Relaxed structures from a DFT study of the etch step *Hf + *OH + HF(g) → *Hf-F + H2O(g) (HF turning OH into H2O) on hydroxylated monoclinic HfO2(-111), with 2.3 terminal OH, 2.3 bridging OH and 2.3 H2O per nm²

They can include metastable forms and reference structures, such as a clean host or a free molecule. Learned potentials proposed many of the starting structures, and made any amorphous part.

A slab (FH25Hf36O84), relaxed in r2SCAN+rVV10 with the first 54 atoms held:
146
Lattice="11.8704 0 0 -4.9449 11.0328 0 0 0 25" pbc="T T F"
H 5.781 0.335 6.001
H 0.175 4.016 6.002
H 6.436 7.677 6
H 2.74 1.61 6.149
H 3.403 8.965 6.148
O 3.085 2.509 6.249
H 2.27 3.106 6.204
H 9.008 5.277 6.155
H 8.532 6.772 6.205
O 3.746 9.864 6.249
H 2.931 10.46 6.204
O -2.521 6.178 6.25
O 6.57 0.337 6.549
O 7.226 7.679 6.548
O 0.965 4.016 6.55
H 7.351 2.435 6.778
H 1.745 6.111 6.779
H -3.86 9.795 6.774
O 7.866 3.129 7.224
O 2.26 6.805 7.224
O -3.345 10.486 7.223
O 10.631 0.476 7.784
O 5.025 4.154 7.785
O -0.58 7.831 7.784
O 4.208 0.469 7.934
O -1.397 4.146 7.936
O 4.867 7.824 7.936
Hf 9.511 2.274 8.338
Hf 3.906 5.952 8.338
Hf -1.699 9.63 8.337
Hf 3.778 2.548 8.42
Hf -1.828 6.225 8.42
Hf 4.438 9.903 8.42
O 8.237 0.675 8.486
O 2.632 4.353 8.487
O -2.974 8.031 8.483
Hf 6.253 0.118 8.598
O 1.75 1.951 8.561
Hf 0.649 3.796 8.598
O 8.016 5.628 8.565
Hf 6.913 7.473 8.598
O 2.41 9.307 8.561
Hf 0.501 0.396 8.899
Hf 6.766 4.074 8.9
Hf 1.161 7.751 8.899
O 5.815 2.093 9.198
O 0.21 5.771 9.199
O 6.476 9.449 9.198
O -0.583 2.231 9.48
O 5.682 5.909 9.48
O 0.077 9.586 9.479
O 8.479 3.11 9.806
O 2.873 6.789 9.806
O -2.731 10.466 9.805
O 3.738 2.849 10.465
O -1.867 6.52 10.459
O 4.396 10.196 10.46
O 6.617 0.163 10.84
O 1.015 3.838 10.841
O 7.277 7.513 10.84
O 0.207 0.293 11.022
O 6.471 3.971 11.021
O 0.864 7.646 11.021
Hf 5.457 1.999 11.37
Hf -0.141 5.669 11.362
Hf 6.119 9.349 11.36
O 4.204 0.416 11.609
Hf -0.263 2.293 11.618
O -1.399 4.09 11.608
Hf 6 5.968 11.621
O 4.867 7.769 11.624
Hf 0.396 9.648 11.616
O 9.646 1.683 11.806
Hf 8.51 3.479 11.808
O 4.04 5.364 11.809
Hf 2.899 7.161 11.809
O -1.565 9.037 11.808
Hf -2.7 10.841 11.808
Hf 8.391 0.103 12.039
Hf -2.814 7.453 12.036
Hf 2.793 3.779 12.052
O 1.772 1.807 12.401
O 8.038 5.476 12.398
O 2.429 9.159 12.397
O 7.232 1.94 12.577
O 1.627 5.612 12.576
O -3.979 9.288 12.571
O -1.091 6.602 12.942
O 5.179 10.295 12.937
O 4.522 2.942 12.954
O -0.253 2.637 13.633
O 6.019 6.291 13.644
O 0.404 9.991 13.626
O 8.826 3.539 13.944
O 3.22 7.216 13.942
O -2.386 10.887 13.932
O 2.435 3.678 14.206
O -3.178 7.343 14.184
O 3.092 11.03 14.181
Hf 1.478 1.694 14.526
Hf 7.76 5.363 14.516
Hf 2.128 9.061 14.527
Hf 7.588 1.957 14.818
Hf 1.987 5.641 14.817
Hf -3.621 9.314 14.784
O 0.24 0.129 14.89
O 5.601 1.411 14.878
O 0.004 5.088 14.914
O 0.892 7.494 14.862
O 6.255 8.761 14.868
Hf 4.475 3.225 15.013
O 6.518 3.822 14.955
Hf -1.135 6.902 14.978
Hf 5.125 10.579 14.971
Hf -1.272 3.496 15.103
Hf 4.969 7.184 15.078
Hf -0.618 10.855 15.094
O 9.639 1.619 15.482
O 4.048 5.307 15.494
O -1.586 8.975 15.478
O 3.212 1.606 15.618
O 9.488 5.299 15.634
O 3.877 8.982 15.626
O 0.386 2.651 16.198
O 6.694 6.424 16.229
O 1.042 10.021 16.185
H 0.901 3.344 16.647
H 7.196 7.212 16.552
H 1.557 10.739 16.606
O 7.253 1.53 16.828
O -3.98 8.924 16.819
O 1.673 5.404 16.859
H 5.844 2.427 17.212
O 5.043 3.017 17.172
H 0.354 6.321 17.207
O -0.456 6.92 17.157
H 6.582 9.919 17.201
O 5.803 10.55 17.159
H 11.131 0.396 17.292
H -0.111 7.815 17.284
H 8.028 1.532 17.397
H 2.459 5.415 17.414
H 6.301 5.7 17.407
H -3.197 8.898 17.377
H 5.326 3.855 17.605
F 5.957 5.233 18.218

A slab (FH25Hf36O84), relaxed in r2SCAN+rVV10 with the first 54 atoms held:
146
Lattice="11.8704 0 0 -4.9449 11.0328 0 0 0 25" pbc="T T F"
H 5.781 0.335 6.001
H 0.175 4.016 6.002
H 6.436 7.677 6
H 2.74 1.61 6.149
H 3.403 8.965 6.148
O 3.085 2.509 6.249
H 2.27 3.106 6.204
H 9.008 5.277 6.155
H 8.532 6.772 6.205
O 3.746 9.864 6.249
H 2.931 10.46 6.204
O -2.521 6.178 6.25
O 6.57 0.337 6.549
O 7.226 7.679 6.548
O 0.965 4.016 6.55
H 7.351 2.435 6.778
H 1.745 6.111 6.779
H -3.86 9.795 6.774
O 7.866 3.129 7.224
O 2.26 6.805 7.224
O -3.345 10.486 7.223
O 10.631 0.476 7.784
O 5.025 4.154 7.785
O -0.58 7.831 7.784
O 4.208 0.469 7.934
O -1.397 4.146 7.936
O 4.867 7.824 7.936
Hf 9.511 2.274 8.338
Hf 3.906 5.952 8.338
Hf -1.699 9.63 8.337
Hf 3.778 2.548 8.42
Hf -1.828 6.225 8.42
Hf 4.438 9.903 8.42
O 8.237 0.675 8.486
O 2.632 4.353 8.487
O -2.974 8.031 8.483
Hf 6.253 0.118 8.598
O 1.75 1.951 8.561
Hf 0.649 3.796 8.598
O 8.016 5.628 8.565
Hf 6.913 7.473 8.598
O 2.41 9.307 8.561
Hf 0.501 0.396 8.899
Hf 6.766 4.074 8.9
Hf 1.161 7.751 8.899
O 5.815 2.093 9.198
O 0.21 5.771 9.199
O 6.476 9.449 9.198
O -0.583 2.231 9.48
O 5.682 5.909 9.48
O 0.077 9.586 9.479
O 8.479 3.11 9.806
O 2.873 6.789 9.806
O -2.731 10.466 9.805
O 3.74 2.858 10.461
O -1.858 6.539 10.462
O 4.402 10.214 10.455
O 6.619 0.166 10.836
O 1.019 3.849 10.839
O 7.283 7.515 10.838
O 0.204 0.296 11.023
O 6.47 3.972 11.022
O 0.864 7.645 11.025
Hf 5.46 1.996 11.36
Hf -0.142 5.671 11.359
Hf 6.122 9.35 11.357
O 4.201 0.416 11.587
Hf -0.263 2.301 11.619
O -1.404 4.091 11.569
Hf 6.001 5.972 11.617
O 4.864 7.768 11.586
Hf 0.396 9.651 11.616
O 9.657 1.687 11.841
Hf 8.512 3.49 11.811
O 4.041 5.364 11.826
Hf 2.905 7.167 11.808
O -1.557 9.035 11.836
Hf -2.703 10.846 11.81
Hf 8.393 0.104 12.036
Hf 2.789 3.779 12.047
Hf -2.816 7.454 12.042
O 1.766 1.815 12.394
O 8.038 5.486 12.393
O 2.433 9.165 12.385
O 7.234 1.944 12.57
O 1.625 5.617 12.593
O -3.975 9.29 12.562
O 4.506 2.916 12.946
O 5.155 10.255 12.934
O -1.101 6.551 12.962
O -0.217 2.744 13.626
O 6.033 6.349 13.626
O 0.433 10.045 13.618
O 8.85 3.563 13.943
O 3.245 7.239 13.937
O -2.366 10.915 13.933
O 8.035 0.007 14.185
O 2.437 3.696 14.209
O -3.169 7.365 14.193
Hf 1.481 1.714 14.53
Hf 7.761 5.387 14.521
Hf 2.148 9.073 14.512
O 0.222 0.141 14.743
Hf 7.603 1.983 14.797
O 6.504 3.833 14.838
Hf 2.009 5.675 14.793
O 0.886 7.515 14.768
Hf -3.609 9.34 14.788
O 5.617 1.428 14.926
O 6.281 8.78 14.936
Hf 4.477 3.236 14.983
Hf -1.123 6.921 14.985
Hf 5.132 10.595 14.965
Hf -1.255 3.508 15.122
O 0.064 5.113 15.105
Hf 5.009 7.197 15.094
Hf -0.608 10.877 15.086
O 9.632 1.633 15.443
O -1.562 8.994 15.447
O 4.042 5.312 15.472
O 3.221 1.632 15.633
O -2.37 5.317 15.635
O 3.884 8.991 15.635
O 0.32 2.5 16.174
O 6.653 6.327 16.2
O 1.031 9.99 16.197
H 7.172 7.004 16.663
H 1.55 10.669 16.661
O 7.293 1.76 16.847
O -3.9 9.207 16.843
H 0.699 2.98 16.944
O 1.863 5.858 16.935
O 5.17 3.255 17.148
H -0.214 8.139 17.149
O 5.858 10.717 17.11
H 11.153 0.589 17.152
H 5.989 2.662 17.193
O -0.441 7.196 17.153
H 6.671 10.121 17.179
H 5.504 4.153 17.283
H 2.724 5.967 17.349
H 0.429 6.731 17.252
H 8.077 1.757 17.402
H -3.115 9.21 17.397
H 1.311 4.809 17.662
F 0.914 4.029 18.173

A slab (FH25Hf36O84), relaxed in r2SCAN+rVV10 with the first 54 atoms held:
146
Lattice="11.8704 0 0 -4.9449 11.0328 0 0 0 25" pbc="T T F"
H 5.781 0.335 6.001
H 0.175 4.016 6.002
H 6.436 7.677 6
H 2.74 1.61 6.149
H 3.403 8.965 6.148
O 3.085 2.509 6.249
H 2.27 3.106 6.204
H 9.008 5.277 6.155
H 8.532 6.772 6.205
O 3.746 9.864 6.249
H 2.931 10.46 6.204
O -2.521 6.178 6.25
O 6.57 0.337 6.549
O 7.226 7.679 6.548
O 0.965 4.016 6.55
H 7.351 2.435 6.778
H 1.745 6.111 6.779
H -3.86 9.795 6.774
O 7.866 3.129 7.224
O 2.26 6.805 7.224
O -3.345 10.486 7.223
O 10.631 0.476 7.784
O 5.025 4.154 7.785
O -0.58 7.831 7.784
O 4.208 0.469 7.934
O -1.397 4.146 7.936
O 4.867 7.824 7.936
Hf 9.511 2.274 8.338
Hf 3.906 5.952 8.338
Hf -1.699 9.63 8.337
Hf 3.778 2.548 8.42
Hf -1.828 6.225 8.42
Hf 4.438 9.903 8.42
O 8.237 0.675 8.486
O 2.632 4.353 8.487
O -2.974 8.031 8.483
Hf 6.253 0.118 8.598
O 1.75 1.951 8.561
Hf 0.649 3.796 8.598
O 8.016 5.628 8.565
Hf 6.913 7.473 8.598
O 2.41 9.307 8.561
Hf 0.501 0.396 8.899
Hf 6.766 4.074 8.9
Hf 1.161 7.751 8.899
O 5.815 2.093 9.198
O 0.21 5.771 9.199
O 6.476 9.449 9.198
O -0.583 2.231 9.48
O 5.682 5.909 9.48
O 0.077 9.586 9.479
O 8.479 3.11 9.806
O 2.873 6.789 9.806
O -2.731 10.466 9.805
O 3.736 2.845 10.458
O -1.864 6.529 10.466
O 4.398 10.2 10.46
O 6.62 0.157 10.837
O 1.013 3.85 10.839
O 7.279 7.516 10.842
O 0.203 0.291 11.021
O 6.468 3.97 11.021
O 0.867 7.645 11.025
Hf 5.463 1.992 11.356
Hf -0.148 5.674 11.366
Hf 6.123 9.349 11.36
O 4.21 0.412 11.61
Hf -0.265 2.294 11.615
O -1.402 4.092 11.596
Hf 5.999 5.971 11.616
O 4.861 7.771 11.607
Hf 0.399 9.646 11.621
O 9.649 1.681 11.818
Hf 8.509 3.483 11.809
O 4.033 5.366 11.815
Hf 2.902 7.167 11.815
O -1.562 9.036 11.815
Hf -2.699 10.842 11.809
Hf 8.393 0.095 12.043
Hf 2.786 3.779 12.036
Hf -2.813 7.454 12.049
O 1.767 1.81 12.386
O 8.036 5.481 12.394
O 2.431 9.158 12.41
O 7.233 1.934 12.567
O 1.616 5.618 12.603
O -3.973 9.29 12.57
O 4.513 2.931 12.928
O 5.175 10.279 12.94
O -1.082 6.598 12.966
O -0.236 2.673 13.625
O 6.015 6.329 13.623
O 0.413 9.974 13.635
O 8.838 3.537 13.933
O -2.38 10.921 13.932
O 3.195 7.223 13.956
O 2.433 3.675 14.182
O -3.175 7.346 14.198
O 3.095 11.031 14.193
Hf 1.485 1.703 14.522
Hf 7.743 5.378 14.518
Hf 2.13 9.058 14.56
O 0.235 0.144 14.847
Hf 7.598 1.968 14.796
Hf 1.981 5.636 14.806
Hf -3.609 9.329 14.791
O 5.61 1.424 14.875
O 6.504 3.821 14.854
O 6.271 8.771 14.901
Hf 4.476 3.223 14.958
O 0.008 5.104 15.002
Hf -1.134 6.927 15.012
O 0.901 7.479 15.036
Hf 5.135 10.579 14.975
Hf -1.271 3.489 15.1
Hf 4.992 7.186 15.091
Hf -0.608 10.864 15.096
O -1.566 8.998 15.408
O 9.641 1.623 15.482
O 4.049 5.3 15.452
O 3.228 1.632 15.633
O 9.464 5.271 15.646
O 3.887 8.985 15.633
O 0.384 2.632 16.194
O 6.646 6.342 16.193
O 1.063 10.068 16.179
H 0.92 3.322 16.63
H 7.157 7.06 16.611
H 1.568 10.768 16.629
O 7.258 1.722 16.84
O -3.909 9.038 16.83
O 1.878 5.076 16.882
O 5.155 3.272 17.146
O 5.841 10.592 17.15
H 5.948 2.651 17.2
H 5.537 4.158 17.233
H 2.785 4.93 17.179
H 6.64 9.983 17.2
H 11.146 0.45 17.266
O -1.155 6.924 17.267
H 8.039 1.7 17.4
H -3.107 8.987 17.361
H -1.672 6.142 17.494
H 1.356 5.821 17.795
H -0.309 6.871 17.814
F 0.933 6.471 18.529

A slab (FH23Hf36O83), relaxed in r2SCAN+rVV10 with the first 54 atoms held:
143
Lattice="11.8704 0 0 -4.9449 11.0328 0 0 0 25" pbc="T T F"
H 5.781 0.335 6.001
H 0.175 4.016 6.002
H 6.436 7.677 6
H 2.74 1.61 6.149
H 3.403 8.965 6.148
O 3.085 2.509 6.249
H 2.27 3.106 6.204
H 9.008 5.277 6.155
H 8.532 6.772 6.205
O 3.746 9.864 6.249
H 2.931 10.46 6.204
O -2.521 6.178 6.25
O 6.57 0.337 6.549
O 7.226 7.679 6.548
O 0.965 4.016 6.55
H 7.351 2.435 6.778
H 1.745 6.111 6.779
H -3.86 9.795 6.774
O 7.866 3.129 7.224
O 2.26 6.805 7.224
O -3.345 10.486 7.223
O 10.631 0.476 7.784
O 5.025 4.154 7.785
O -0.58 7.831 7.784
O 4.208 0.469 7.934
O -1.397 4.146 7.936
O 4.867 7.824 7.936
Hf 9.511 2.274 8.338
Hf 3.906 5.952 8.338
Hf -1.699 9.63 8.337
Hf 3.778 2.548 8.42
Hf -1.828 6.225 8.42
Hf 4.438 9.903 8.42
O 8.237 0.675 8.486
O 2.632 4.353 8.487
O -2.974 8.031 8.483
Hf 6.253 0.118 8.598
O 1.75 1.951 8.561
Hf 0.649 3.796 8.598
O 8.016 5.628 8.565
Hf 6.913 7.473 8.598
O 2.41 9.307 8.561
Hf 0.501 0.396 8.899
Hf 6.766 4.074 8.9
Hf 1.161 7.751 8.899
O 5.815 2.093 9.198
O 0.21 5.771 9.199
O 6.476 9.449 9.198
O -0.583 2.231 9.48
O 5.682 5.909 9.48
O 0.077 9.586 9.479
O 8.479 3.11 9.806
O 2.873 6.789 9.806
O -2.731 10.466 9.805
O 3.744 2.837 10.452
O -1.866 6.517 10.469
O 4.396 10.21 10.453
O 6.618 0.16 10.834
O 7.283 7.51 10.842
O 1.01 3.86 10.854
O 0.196 0.296 11.027
O 6.467 3.969 11.023
O 0.867 7.643 11.02
Hf 5.475 1.985 11.356
Hf -0.16 5.673 11.351
Hf 6.128 9.36 11.353
O 4.211 0.408 11.609
O -1.406 4.095 11.61
Hf 5.994 5.967 11.617
O 4.867 7.77 11.567
Hf 0.392 9.647 11.618
Hf -0.27 2.307 11.678
O 9.651 1.683 11.845
Hf 8.514 3.481 11.829
O 4.025 5.365 11.816
Hf 2.922 7.198 11.785
O -1.563 9.027 11.805
Hf -2.704 10.837 11.806
Hf 8.39 0.097 12.038
Hf 2.804 3.752 12.013
Hf -2.824 7.462 12.048
O 1.778 1.801 12.363
O 8.025 5.483 12.397
O 2.419 9.171 12.387
O 7.235 1.935 12.567
O 1.623 5.633 12.594
O -3.979 9.292 12.55
O 4.517 2.909 12.927
O 5.146 10.244 12.932
O -1.05 6.596 12.98
O 5.965 6.318 13.634
O 0.398 9.955 13.642
O -0.215 2.697 13.686
O 3.225 7.261 13.901
O -2.364 10.883 13.932
O 8.828 3.547 13.989
O 2.456 3.664 14.153
O -3.192 7.381 14.156
O 3.066 11.022 14.184
Hf 1.474 1.681 14.497
Hf 7.726 5.381 14.503
Hf 2.142 9.071 14.542
Hf 1.979 5.653 14.63
O 0.218 0.102 14.738
Hf 7.605 1.978 14.795
O 6.459 3.832 14.821
Hf -3.626 9.319 14.796
O 5.603 1.417 14.902
O 6.262 8.746 14.936
Hf 4.459 3.203 14.969
Hf -1.119 6.94 14.999
O 0.941 7.478 15.041
Hf 5.126 10.588 14.963
Hf 4.963 7.191 15.116
Hf -0.611 10.853 15.105
O 0.125 5.096 15.185
Hf -1.283 3.513 15.315
O 9.63 1.575 15.419
O -2.384 5.389 15.51
O -1.562 8.963 15.471
O 3.226 1.612 15.626
O 3.838 5.356 15.562
O 3.872 8.98 15.648
O 0.452 2.443 16.161
O 6.605 6.298 16.199
O 1.066 10.052 16.193
H 1.578 10.745 16.641
H 7.119 6.971 16.673
O 7.298 1.866 16.845
O -3.904 9.174 16.849
H 0.806 2.811 16.973
O 5.138 3.281 17.132
O 5.84 10.672 17.118
H 11.092 0.555 17.198
H 5.992 2.731 17.17
H 6.666 10.098 17.187
F -1.453 3.772 17.303
H 5.42 4.196 17.271
O -1.003 6.658 17.308
H 8.086 1.949 17.392
H -3.102 9.139 17.377
H -1.164 5.702 17.456
H -0.187 6.898 17.757

A slab (FH23Hf36O83), relaxed in r2SCAN+rVV10 with the first 54 atoms held:
143
Lattice="11.8704 0 0 -4.9449 11.0328 0 0 0 25" pbc="T T F"
H 5.781 0.335 6.001
H 0.175 4.016 6.002
H 6.436 7.677 6
H 2.74 1.61 6.149
H 3.403 8.965 6.148
O 3.085 2.509 6.249
H 2.27 3.106 6.204
H 9.008 5.277 6.155
H 8.532 6.772 6.205
O 3.746 9.864 6.249
H 2.931 10.46 6.204
O -2.521 6.178 6.25
O 6.57 0.337 6.549
O 7.226 7.679 6.548
O 0.965 4.016 6.55
H 7.351 2.435 6.778
H 1.745 6.111 6.779
H -3.86 9.795 6.774
O 7.866 3.129 7.224
O 2.26 6.805 7.224
O -3.345 10.486 7.223
O 10.631 0.476 7.784
O 5.025 4.154 7.785
O -0.58 7.831 7.784
O 4.208 0.469 7.934
O -1.397 4.146 7.936
O 4.867 7.824 7.936
Hf 9.511 2.274 8.338
Hf 3.906 5.952 8.338
Hf -1.699 9.63 8.337
Hf 3.778 2.548 8.42
Hf -1.828 6.225 8.42
Hf 4.438 9.903 8.42
O 8.237 0.675 8.486
O 2.632 4.353 8.487
O -2.974 8.031 8.483
Hf 6.253 0.118 8.598
O 1.75 1.951 8.561
Hf 0.649 3.796 8.598
O 8.016 5.628 8.565
Hf 6.913 7.473 8.598
O 2.41 9.307 8.561
Hf 0.501 0.396 8.899
Hf 6.766 4.074 8.9
Hf 1.161 7.751 8.899
O 5.815 2.093 9.198
O 0.21 5.771 9.199
O 6.476 9.449 9.198
O -0.583 2.231 9.48
O 5.682 5.909 9.48
O 0.077 9.586 9.479
O 8.479 3.11 9.806
O 2.873 6.789 9.806
O -2.731 10.466 9.805
O 3.738 2.853 10.461
O -1.864 6.525 10.462
O 4.399 10.204 10.459
O 6.62 0.163 10.839
O 1.015 3.844 10.841
O 7.279 7.515 10.839
O 0.205 0.292 11.021
O 6.469 3.971 11.021
O 0.865 7.646 11.023
Hf 5.459 1.996 11.361
Hf -0.142 5.67 11.361
Hf 6.121 9.349 11.359
O 4.206 0.413 11.6
Hf -0.264 2.292 11.616
O -1.398 4.09 11.605
Hf 6 5.97 11.621
O 4.864 7.769 11.605
Hf 0.397 9.648 11.619
O 9.648 1.684 11.819
Hf 8.508 3.487 11.809
O 4.039 5.364 11.82
Hf 2.904 7.167 11.812
O -1.562 9.034 11.816
Hf -2.698 10.838 11.808
Hf 8.393 0.101 12.04
Hf 2.788 3.781 12.046
Hf -2.819 7.453 12.04
O 1.774 1.806 12.389
O 8.035 5.481 12.397
O 2.43 9.162 12.4
O 7.233 1.942 12.572
O 1.626 5.619 12.588
O -3.976 9.289 12.568
O 4.507 2.924 12.941
O -1.092 6.59 12.95
O 5.173 10.278 12.938
O -0.24 2.643 13.629
O 6.023 6.332 13.632
O 0.412 10.003 13.628
O 8.841 3.553 13.943
O -2.372 10.903 13.934
O 3.217 7.228 13.95
O 8.039 0.003 14.187
O 2.42 3.674 14.205
O -3.173 7.348 14.188
Hf 1.491 1.688 14.513
Hf 7.747 5.383 14.53
Hf 2.136 9.067 14.539
O 0.237 0.135 14.84
Hf 7.595 1.972 14.801
Hf 2.001 5.658 14.807
Hf -3.612 9.322 14.794
O 5.61 1.42 14.9
O 6.505 3.822 14.861
O 0.022 5.075 14.941
O 0.883 7.501 14.892
O 6.272 8.766 14.912
Hf 4.471 3.228 14.977
Hf -1.123 6.922 14.973
Hf 5.133 10.579 14.972
Hf -1.269 3.497 15.086
Hf 4.992 7.178 15.104
Hf -0.604 10.857 15.105
O 4.045 5.284 15.436
O -1.573 8.975 15.447
O 9.641 1.624 15.473
O 3.218 1.617 15.638
O 3.887 8.987 15.631
O 9.487 5.305 15.663
O 0.365 2.595 16.211
O 6.654 6.341 16.201
O 1.068 10.047 16.177
H 7.162 7.055 16.627
H 1.577 10.744 16.626
H 0.913 3.201 16.725
O 7.277 1.729 16.848
F 1.776 5.674 16.819
O -3.919 9.076 16.845
O 5.839 10.626 17.147
H 11.148 0.487 17.222
H 5.963 2.65 17.201
O 5.13 3.216 17.156
H 0.371 6.41 17.201
O -0.557 6.768 17.194
H 6.641 10.017 17.195
H 5.415 4.122 17.334
H 8.068 1.707 17.393
H -3.117 9.089 17.377
H -1.11 6.079 17.578

A slab (FH23Hf36O83), relaxed in r2SCAN+rVV10 with the first 54 atoms held:
143
Lattice="11.8704 0 0 -4.9449 11.0328 0 0 0 25" pbc="T T F"
H 5.78 0.34 6
H 0.18 4.02 6
H 6.44 7.68 6
H 2.74 1.61 6.15
O 3.08 2.51 6.25
H 2.27 3.11 6.2
H 9.01 5.28 6.15
O -2.52 6.18 6.25
H 8.53 6.77 6.2
H 3.4 8.96 6.15
O 3.75 9.86 6.25
H 2.93 10.46 6.2
O 6.57 0.34 6.55
O 0.96 4.02 6.55
O 7.23 7.68 6.55
H 7.35 2.44 6.78
H 1.75 6.11 6.78
H -3.86 9.79 6.77
O 7.87 3.13 7.22
O 2.26 6.81 7.22
O -3.34 10.49 7.22
O 10.63 0.48 7.78
O 5.03 4.15 7.78
O -0.58 7.83 7.78
O 4.21 0.47 7.93
O -1.4 4.15 7.94
O 4.87 7.82 7.94
Hf 9.51 2.27 8.34
Hf 3.91 5.95 8.34
Hf -1.7 9.63 8.34
Hf 3.78 2.55 8.42
Hf -1.83 6.22 8.42
Hf 4.44 9.9 8.42
O 8.24 0.68 8.49
O 2.63 4.35 8.49
O -2.97 8.03 8.48
Hf 6.25 0.12 8.6
O 1.75 1.95 8.56
Hf 0.65 3.8 8.6
O 8.02 5.63 8.57
Hf 6.91 7.47 8.6
O 2.41 9.31 8.56
Hf 0.5 0.4 8.9
Hf 6.77 4.07 8.9
Hf 1.16 7.75 8.9
O 5.82 2.09 9.2
O 0.21 5.77 9.2
O 6.48 9.45 9.2
O -0.58 2.23 9.48
O 5.68 5.91 9.48
O 0.08 9.59 9.48
O 8.48 3.11 9.81
O 2.87 6.79 9.81
O -2.73 10.47 9.81
O 3.743 2.859 10.461
O -1.86 6.533 10.462
O 4.403 10.211 10.458
O 6.621 0.166 10.839
O 1.018 3.845 10.843
O 7.282 7.515 10.839
O 0.204 0.295 11.025
O 6.47 3.973 11.022
O 0.863 7.648 11.026
Hf 5.462 1.996 11.363
Hf -0.14 5.671 11.361
Hf 6.123 9.351 11.361
O 4.203 0.415 11.591
Hf -0.264 2.297 11.62
O -1.4 4.09 11.587
Hf 6.001 5.973 11.624
O 4.864 7.77 11.592
Hf 0.398 9.651 11.619
O 9.653 1.687 11.831
Hf 8.51 3.489 11.813
O 4.042 5.364 11.826
Hf 2.905 7.168 11.812
O -1.557 9.034 11.832
Hf -2.7 10.841 11.81
Hf 8.394 0.106 12.039
Hf 2.789 3.782 12.048
Hf -2.816 7.453 12.041
O 1.771 1.809 12.393
O 8.036 5.484 12.397
O 2.435 9.166 12.391
O 7.234 1.944 12.574
O 1.629 5.618 12.588
O -3.976 9.292 12.569
O 4.505 2.915 12.946
O 5.167 10.27 12.94
O -1.102 6.561 12.953
O -0.227 2.694 13.633
O 6.033 6.352 13.631
O 0.43 10.041 13.623
O 8.849 3.556 13.945
O 3.242 7.239 13.943
O -2.368 10.907 13.936
O 8.042 0.01 14.191
O 2.423 3.684 14.21
O -3.166 7.363 14.192
Hf 1.491 1.701 14.515
Hf 7.753 5.388 14.527
Hf 2.148 9.07 14.517
O 0.234 0.145 14.812
Hf 7.604 1.979 14.808
O 6.508 3.826 14.844
Hf 2.015 5.675 14.802
O 0.882 7.516 14.767
Hf -3.61 9.331 14.798
O 5.621 1.42 14.932
O 6.277 8.776 14.927
Hf 4.477 3.235 14.98
O 0.046 5.098 15.039
Hf -1.124 6.915 14.976
Hf 5.135 10.587 14.973
Hf -1.264 3.511 15.108
Hf 5.001 7.186 15.111
Hf -0.606 10.87 15.094
O 4.061 5.285 15.423
O 9.649 1.634 15.471
O -1.564 8.987 15.464
O 3.218 1.626 15.637
O -2.374 5.314 15.637
O 3.886 8.992 15.634
O 0.361 2.572 16.216
O 6.659 6.333 16.201
O 1.035 9.989 16.201
H 7.174 7.023 16.652
H 1.555 10.668 16.663
H 0.898 3.153 16.767
F 1.866 5.883 16.805
O 7.295 1.765 16.857
O -3.916 9.131 16.85
O -0.412 7.091 17.145
O 5.841 10.656 17.14
H 11.14 0.522 17.21
H 5.979 2.671 17.201
O 5.142 3.233 17.154
H 0.443 6.588 17.182
H -0.145 8.022 17.192
H 6.65 10.053 17.195
H 5.422 4.14 17.335
H 8.085 1.761 17.405
H -3.126 9.132 17.397
